Relaxed structures: Pnma PdSi(011) on F-43m BAs(111)B

2 cells of PdSi(011) on 8 of BAs(111)B, with [01-1] along [10-1]; the film is strained by +4.6% and −3.8% in the plane and −0.6% along its normal. The learned potential PET-MAD placed the film on the substrate, for up to three pairs of terminations. DFT then relaxed up to 6 Å on each side of the interface, with the rest of the substrate held and the rest of the film rigid, and the same atoms of each slab alone.

The interface (64 As, 64 B, 32 Pd and 32 Si atoms), relaxed in r2SCAN+rVV10:
192
Lattice="6.7606 0 0 0 11.7097 0 0 0 46.08" pbc="T T F"
B 1.694 1.057 6.949
B 0.07 3.866 6.948
B 5.074 6.912 6.949
B 3.451 9.72 6.948
B 3.316 3.871 6.95
B 6.696 9.726 6.95
As 3.495 1.893 7.089
As 6.648 1.885 7.091
As 1.692 5.016 7.09
As 0.115 7.748 7.089
As 3.268 7.74 7.091
As 5.073 10.87 7.09
As 5.074 4.883 7.15
As 1.694 10.738 7.15
B 3.39 1.949 9.239
B 6.756 1.949 9.239
B 1.693 4.89 9.238
B 0.009 7.804 9.239
B 3.376 7.804 9.239
B 5.074 10.744 9.238
B 5.074 4.881 9.296
B 1.694 10.736 9.296
As 3.387 0.005 9.944
As 6.76 0.005 9.945
As 1.693 2.931 9.931
As 5.073 2.926 9.945
As 0.007 5.86 9.944
As 3.38 5.86 9.945
As 1.693 8.781 9.945
As 5.073 8.786 9.931
B 0 0 12.002
B 3.38 0 12.002
B 1.69 2.927 12.002
B 5.07 2.927 12.002
B 0 5.855 12.002
B 3.38 5.855 12.002
B 1.69 8.782 12.002
B 5.07 8.782 12.002
As 1.69 0.976 12.692
As 5.07 0.976 12.692
As 0 3.903 12.692
As 3.38 3.903 12.692
As 1.69 6.831 12.692
As 5.07 6.831 12.692
As 0 9.758 12.692
As 3.38 9.758 12.692
B 1.69 0.976 14.762
B 5.07 0.976 14.762
B 0 3.903 14.762
B 3.38 3.903 14.762
B 1.69 6.831 14.762
B 5.07 6.831 14.762
B 0 9.758 14.762
B 3.38 9.758 14.762
As 0 1.952 15.452
As 3.38 1.952 15.452
As 1.69 4.879 15.452
As 5.07 4.879 15.452
As 0 7.807 15.452
As 3.38 7.807 15.452
As 1.69 10.734 15.452
As 5.07 10.734 15.452
B 0 1.952 17.522
B 3.38 1.952 17.522
B 1.69 4.879 17.522
B 5.07 4.879 17.522
B 0 7.807 17.522
B 3.38 7.807 17.522
B 1.69 10.734 17.522
B 5.07 10.734 17.522
As 0 0 18.212
As 3.38 0 18.212
As 1.69 2.927 18.212
As 5.07 2.927 18.212
As 0 5.855 18.212
As 3.38 5.855 18.212
As 1.69 8.782 18.212
As 5.07 8.782 18.212
B 0 0 20.282
B 3.38 0 20.282
B 1.69 2.927 20.282
B 5.07 2.927 20.282
B 0 5.855 20.282
B 3.38 5.855 20.282
B 1.69 8.782 20.282
B 5.07 8.782 20.282
As 1.69 0.976 20.972
As 5.07 0.976 20.972
As 0 3.903 20.972
As 3.38 3.903 20.972
As 1.69 6.831 20.972
As 5.07 6.831 20.972
As 0 9.758 20.972
As 3.38 9.758 20.972
B 0.005 3.89 23.034
B 3.39 3.897 23.015
B 1.696 6.837 23.031
B 5.077 6.831 23.034
B 0.005 9.757 23.048
B 3.383 9.757 23.033
B 1.681 0.971 23.064
B 5.057 0.976 23.056
As 3.367 1.97 23.749
As 1.709 4.875 23.673
As 5.077 4.869 23.695
As 0.007 7.805 23.733
As 3.387 7.815 23.718
As 5.066 10.726 23.735
As 6.739 1.944 23.765
As 1.702 10.717 23.752
B 5.09 4.842 25.747
B 1.716 4.871 25.708
B 3.371 2 25.836
B 0.038 7.813 25.808
B 3.369 7.821 25.779
B 1.704 10.671 25.84
B 5.068 10.713 25.813
B 6.695 1.966 25.863
As 0.033 5.829 26.352
As 3.421 5.868 26.376
As 3.381 0.04 26.459
As 1.635 2.96 26.495
As 5.082 8.748 26.512
As 0.01 11.663 26.468
As 1.704 8.714 26.645
As 5.024 2.977 26.651
B 1.167 3.323 28.453
Si 0.266 5.203 28.628
B 5.091 8.616 28.561
Si 3.539 6.011 28.731
Si 3.468 0.344 28.801
Si 0.093 11.288 28.814
Pd 4.93 4.141 29.421
Pd 1.582 7.266 29.388
Pd 1.471 1.426 29.614
Pd 5.56 6.921 29.714
Pd 4.832 10.334 29.706
Pd 5.473 1.316 29.877
Pd 2.064 10.284 29.855
Pd 2.222 4.402 30.028
Si 3.571 8.319 30.312
Si 0.08 9.014 30.401
Si 0.105 3.208 30.516
Si 3.509 2.448 30.586
Si 5.449 5.295 31.583
Si 2.053 6.275 31.6
Si 2.1 0.285 31.697
Si 5.482 11.29 31.792
Pd 0.105 1.439 32.442
Pd 0.034 7.266 32.407
Pd 3.484 10.105 32.41
Pd 3.445 4.327 32.491
Pd 4.036 7.234 32.595
Pd 0.663 4.348 32.669
Pd 0.679 10.162 32.696
Pd 4.043 1.396 32.774
Si 5.421 3.276 33.535
Si 2.04 8.29 33.502
Si 5.43 9.083 33.539
Si 2.037 2.493 33.577
Si 0.543 0.358 34.569
Si 3.919 5.353 34.573
Si 0.543 6.212 34.569
Si 3.919 11.208 34.573
Pd 5.284 1.381 35.373
Pd 1.9 4.327 35.378
Pd 5.284 7.235 35.373
Pd 1.9 10.182 35.378
Pd 2.514 1.353 35.668
Pd 5.893 4.349 35.664
Pd 2.514 7.208 35.668
Pd 5.893 10.203 35.664
Si 0.481 2.437 36.432
Si 3.859 3.271 36.434
Si 0.481 8.291 36.432
Si 3.859 9.126 36.434
Si 5.851 0.324 37.602
Si 2.473 5.387 37.608
Si 5.851 6.179 37.602
Si 2.473 11.241 37.608
Pd 3.834 1.484 38.181
Pd 0.453 4.228 38.178
Pd 3.834 7.339 38.181
Pd 0.453 10.083 38.178
Pd 1.118 1.405 38.482
Pd 4.499 4.303 38.484
Pd 1.118 7.26 38.482
Pd 4.499 10.158 38.484
Si 5.829 2.389 39.222
Si 2.447 3.319 39.223
Si 5.829 8.244 39.222
Si 2.447 9.174 39.223

The strained slab of Pnma PdSi(011) alone (32 Pd and 32 Si atoms), relaxed in r2SCAN+rVV10:
64
Lattice="6.7606 0 0 0 11.7097 0 0 0 24" pbc="T T F"
Si 3.538 0.355 6.752
Si 0.158 5.326 6.752
Si 3.538 6.21 6.752
Si 0.158 11.181 6.752
Pd 1.496 1.353 7.584
Pd 4.876 4.328 7.584
Pd 1.496 7.208 7.584
Pd 4.876 10.183 7.584
Pd 5.543 1.295 7.833
Pd 2.162 4.386 7.833
Pd 5.543 7.15 7.833
Pd 2.162 10.241 7.833
Si 3.525 2.439 8.395
Si 0.144 3.242 8.395
Si 3.525 8.294 8.395
Si 0.144 9.097 8.395
Si 2.15 0.296 9.611
Si 5.53 5.385 9.612
Si 2.15 6.151 9.611
Si 5.53 11.24 9.612
Pd 0.141 1.408 10.373
Pd 3.52 4.272 10.374
Pd 0.141 7.263 10.373
Pd 3.52 10.127 10.374
Pd 4.1 1.373 10.64
Pd 0.72 4.308 10.64
Pd 4.1 7.228 10.64
Pd 0.72 10.162 10.64
Si 2.099 2.445 11.473
Si 5.479 3.236 11.469
Si 2.099 8.3 11.472
Si 5.479 9.091 11.469
Si 0.601 0.343 12.506
Si 3.977 5.338 12.509
Si 0.601 6.197 12.506
Si 3.977 11.193 12.509
Pd 5.342 1.366 13.309
Pd 1.958 4.312 13.315
Pd 5.342 7.221 13.309
Pd 1.958 10.167 13.315
Pd 2.572 1.339 13.605
Pd 5.951 4.334 13.601
Pd 2.572 7.193 13.605
Pd 5.951 10.189 13.601
Si 0.539 2.422 14.369
Si 3.918 3.256 14.371
Si 0.539 8.277 14.369
Si 3.918 9.111 14.371
Si 5.909 0.309 15.538
Si 2.531 5.372 15.544
Si 5.909 6.164 15.538
Si 2.531 11.226 15.544
Pd 3.892 1.469 16.117
Pd 0.511 4.213 16.114
Pd 3.892 7.324 16.117
Pd 0.511 10.068 16.114
Pd 1.176 1.39 16.419
Pd 4.558 4.288 16.421
Pd 1.176 7.245 16.419
Pd 4.558 10.143 16.421
Si 5.887 2.374 17.158
Si 2.505 3.304 17.159
Si 5.887 8.229 17.158
Si 2.505 9.159 17.159

The interface (64 As, 64 B, 32 Pd and 32 Si atoms), relaxed in r2SCAN+rVV10:
192
Lattice="6.7606 0 0 0 11.7097 0 0 0 48" pbc="T T F"
As 5.086 2.947 6.84
As 1.706 8.802 6.84
B 3.572 2.063 8.305
B 6.55 2.083 8.344
B 0.192 7.918 8.305
B 3.17 7.938 8.344
B 5.068 4.636 8.385
B 1.688 10.49 8.385
B 1.7 4.905 8.602
B 5.081 10.759 8.602
As 3.367 0.016 8.834
As 1.701 2.938 8.836
As 6.747 5.871 8.834
As 5.081 8.793 8.836
As 0.039 0.035 8.854
As 3.419 5.89 8.854
As 5.035 2.926 9.486
As 1.655 8.781 9.486
B 3.381 0.011 11.037
B 0.001 5.865 11.037
B 0.003 0.011 11.051
B 1.686 2.923 11.057
B 3.383 5.865 11.051
B 5.066 8.778 11.057
B 5.078 2.917 11.39
B 1.698 8.771 11.39
As 5.068 0.943 11.824
As 1.698 0.974 11.764
As 0.018 3.933 11.82
As 3.363 3.914 11.819
As 1.687 6.798 11.824
As 5.078 6.829 11.764
As 3.398 9.788 11.82
As 6.743 9.769 11.819
B 1.69 0.976 13.881
B 5.07 0.976 13.881
B 0 3.903 13.881
B 3.38 3.903 13.881
B 1.69 6.831 13.881
B 5.07 6.831 13.881
B 0 9.758 13.881
B 3.38 9.758 13.881
As 0 1.952 14.571
As 3.38 1.952 14.571
As 1.69 4.879 14.571
As 5.07 4.879 14.571
As 0 7.807 14.571
As 3.38 7.807 14.571
As 1.69 10.734 14.571
As 5.07 10.734 14.571
B 0 1.952 16.641
B 3.38 1.952 16.641
B 1.69 4.879 16.641
B 5.07 4.879 16.641
B 0 7.807 16.641
B 3.38 7.807 16.641
B 1.69 10.734 16.641
B 5.07 10.734 16.641
As 0 0 17.331
As 3.38 0 17.331
As 1.69 2.927 17.331
As 5.07 2.927 17.331
As 0 5.855 17.331
As 3.38 5.855 17.331
As 1.69 8.782 17.331
As 5.07 8.782 17.331
B 0 0 19.401
B 3.38 0 19.401
B 1.69 2.927 19.401
B 5.07 2.927 19.401
B 0 5.855 19.401
B 3.38 5.855 19.401
B 1.69 8.782 19.401
B 5.07 8.782 19.401
As 1.69 0.976 20.091
As 5.07 0.976 20.091
As 0 3.903 20.091
As 3.38 3.903 20.091
As 1.69 6.831 20.091
As 5.07 6.831 20.091
As 0 9.758 20.091
As 3.38 9.758 20.091
B 1.69 0.976 22.161
B 5.07 0.976 22.161
B 0 3.903 22.161
B 3.38 3.903 22.161
B 1.69 6.831 22.161
B 5.07 6.831 22.161
B 0 9.758 22.161
B 3.38 9.758 22.161
As 0 1.952 22.851
As 3.38 1.952 22.851
As 1.69 4.879 22.851
As 5.07 4.879 22.851
As 0 7.807 22.851
As 3.38 7.807 22.851
As 1.69 10.734 22.851
As 5.07 10.734 22.851
B 3.384 1.966 24.817
B 6.751 7.818 24.805
B 1.695 4.883 24.945
B 6.756 1.948 24.991
B 5.075 4.881 24.969
B 3.371 7.81 24.967
B 1.677 10.745 24.959
B 5.061 10.738 24.982
As 3.359 0.067 25.615
As 1.735 2.917 25.605
As 0.017 5.913 25.59
As 3.378 5.852 25.627
As 1.631 8.777 25.596
As 5.104 8.757 25.623
As 5.025 2.909 25.651
As 6.755 11.697 25.679
B 3.333 0.878 27.53
B 2.417 2.577 27.52
B 0.035 6.71 27.494
B 0.921 8.419 27.495
B 5.815 8.368 27.537
B 4.296 2.55 27.589
B 3.386 5.792 27.67
B 6.734 11.625 27.765
As 5.083 0.871 28.527
As 1.565 1.017 28.53
As 5.033 6.716 28.462
As 1.816 6.882 28.46
As 3.32 3.995 28.7
As 6.736 9.742 28.748
Si 5.164 6.518 30.799
Si 1.784 7.231 30.78
Si 5.059 0.637 30.865
Si 1.698 1.386 30.85
Pd 6.527 8.448 31.411
Pd 3.111 5.347 31.533
Pd 6.439 2.457 31.692
Pd 3.053 11.292 31.727
Pd 3.692 2.393 31.885
Pd 0.365 5.538 31.878
Pd 3.751 8.229 31.86
Pd 0.312 11.372 31.915
Si 5.114 4.35 32.412
Si 1.727 9.409 32.434
Si 1.679 3.559 32.466
Si 5.07 10.187 32.454
Si 3.628 6.473 33.619
Si 0.238 7.344 33.571
Si 3.644 0.679 33.745
Si 0.272 1.415 33.737
Pd 1.626 5.431 34.443
Pd 5.03 2.564 34.459
Pd 4.997 8.374 34.451
Pd 1.648 11.23 34.461
Pd 5.606 5.466 34.624
Pd 2.212 8.334 34.643
Pd 2.231 2.525 34.696
Pd 5.609 11.273 34.679
Si 0.227 3.606 35.543
Si 3.612 4.399 35.51
Si 0.219 9.405 35.52
Si 3.606 10.2 35.539
Si 2.101 0.613 36.569
Si 5.485 1.472 36.565
Si 2.101 6.468 36.569
Si 5.485 7.327 36.565
Pd 3.465 2.495 37.369
Pd 0.082 5.442 37.374
Pd 3.465 8.35 37.369
Pd 0.082 11.296 37.374
Pd 0.695 2.468 37.664
Pd 4.075 5.463 37.66
Pd 0.695 8.323 37.664
Pd 4.075 11.318 37.66
Si 5.423 3.551 38.428
Si 2.041 4.386 38.43
Si 5.423 9.406 38.428
Si 2.041 10.241 38.43
Si 0.655 0.646 39.603
Si 4.033 1.438 39.597
Si 0.655 6.501 39.603
Si 4.033 7.293 39.597
Pd 2.016 2.599 40.176
Pd 5.395 5.343 40.173
Pd 2.016 8.454 40.176
Pd 5.395 11.197 40.173
Pd 6.06 2.519 40.478
Pd 2.681 5.417 40.48
Pd 6.06 8.374 40.478
Pd 2.681 11.272 40.48
Si 4.011 3.504 41.217
Si 0.629 4.434 41.218
Si 4.011 9.359 41.217
Si 0.629 10.288 41.218
